Relaxed point defects in Ta3AlC2 (P63/mmc)

Each is one defect in a periodic cell, named by the atoms that it adds and removes. Nearby atoms may have rearranged, and its site needn't be the most stable one. Unless it was free, the lattice is the bulk crystal's, which may come from another functional.

One interstitial C atom (Al18C37Ta54), relaxed in r2SCAN with the lattice free:
109
Lattice="4.6453 8.0459 0 4.6453 -8.0459 0 0 0 -19.153" pbc="T T T"
Ta 4.646 -8.04 -19.147
Ta 3.103 -5.367 -19.147
Ta 6.19 -5.367 -19.147
C 3.099 -1.787 -17.867
C 6.194 -1.787 -17.867
C 4.646 0.893 -17.867
C 3.1 3.577 -17.86
C 6.193 3.577 -17.86
C 4.646 6.256 -17.86
C 4.646 -4.47 -17.837
C 1.549 0.894 -17.837
C 7.744 0.894 -17.837
Ta 3.092 -3.561 -16.613
Ta 6.201 -3.561 -16.613
Ta 1.56 -0.906 -16.613
Ta 4.646 -0.894 -16.595
Ta 7.733 -0.906 -16.613
Ta 3.114 1.785 -16.613
Ta 6.179 1.785 -16.613
Ta 4.646 4.47 -16.589
Ta 4.646 -6.258 -16.454
C 4.646 -6.258 -14.37
Al 1.558 -2.677 -14.37
Al 4.646 -2.687 -14.37
Al 7.735 -2.677 -14.37
Al 3.094 0.002 -14.37
Al 6.199 0.002 -14.37
Al 4.646 2.672 -14.37
Al 1.719 2.78 -14.37
Al 7.574 2.78 -14.37
Al 4.646 7.85 -14.37
Ta 4.646 -6.258 -12.286
Ta 4.646 4.47 -12.151
Ta 3.092 -3.561 -12.127
Ta 6.201 -3.561 -12.127
Ta 1.56 -0.906 -12.127
Ta 4.646 -0.894 -12.145
Ta 7.733 -0.906 -12.127
Ta 3.114 1.785 -12.127
Ta 6.179 1.785 -12.127
C 4.646 -4.47 -10.902
C 3.099 -1.787 -10.872
C 6.194 -1.787 -10.872
C 1.549 0.894 -10.902
C 4.646 0.893 -10.872
C 7.744 0.894 -10.902
C 3.1 3.577 -10.879
C 6.193 3.577 -10.879
C 4.646 6.256 -10.879
Ta 4.646 -8.04 -9.592
Ta 3.103 -5.367 -9.592
Ta 6.19 -5.367 -9.592
Ta 1.549 -2.682 -9.568
Ta 4.646 -2.673 -9.573
Ta 3.106 -0.005 -9.573
Ta 6.187 -0.005 -9.573
Ta 4.646 2.683 -9.568
Ta 3.099 5.364 -9.568
C 4.646 -6.258 -8.275
C 3.099 -3.578 -8.27
C 6.194 -3.578 -8.27
C 1.548 -0.892 -8.27
C 4.646 -0.894 -8.261
C 7.745 -0.892 -8.27
C 3.095 1.788 -8.27
C 6.198 1.788 -8.27
C 4.646 4.47 -8.265
Ta 4.646 -4.472 -7.014
Ta 3.099 -1.787 -7.01
Ta 6.194 -1.787 -7.01
Ta 1.547 0.895 -7.014
Ta 4.646 0.893 -7.01
Ta 7.746 0.895 -7.014
Ta 3.096 3.575 -7.008
Ta 6.197 3.575 -7.008
Ta 4.646 6.261 -7.008
Al 4.646 -8.039 -4.793
Al 3.104 -5.367 -4.793
Al 6.189 -5.367 -4.793
Al 1.55 -2.682 -4.793
Al 4.646 -2.679 -4.793
Al 3.1 -0.001 -4.793
Al 6.192 -0.001 -4.793
Al 4.646 2.682 -4.793
Al 3.098 5.364 -4.793
Ta 4.646 -4.472 -2.573
Ta 3.099 -1.787 -2.576
Ta 6.194 -1.787 -2.576
Ta 1.547 0.895 -2.573
Ta 4.646 0.893 -2.576
Ta 7.746 0.895 -2.573
Ta 3.096 3.575 -2.578
Ta 6.197 3.575 -2.578
Ta 4.646 6.261 -2.578
C 4.646 -6.258 -1.311
C 3.099 -3.578 -1.316
C 6.194 -3.578 -1.316
C 1.548 -0.892 -1.316
C 4.646 -0.894 -1.326
C 7.745 -0.892 -1.316
C 3.095 1.788 -1.316
C 6.198 1.788 -1.316
C 4.646 4.47 -1.321
Ta 1.549 -2.682 -0.018
Ta 4.646 -2.673 -0.013
Ta 3.106 -0.005 -0.013
Ta 6.187 -0.005 -0.013
Ta 4.646 2.683 -0.018
Ta 3.099 5.364 -0.018
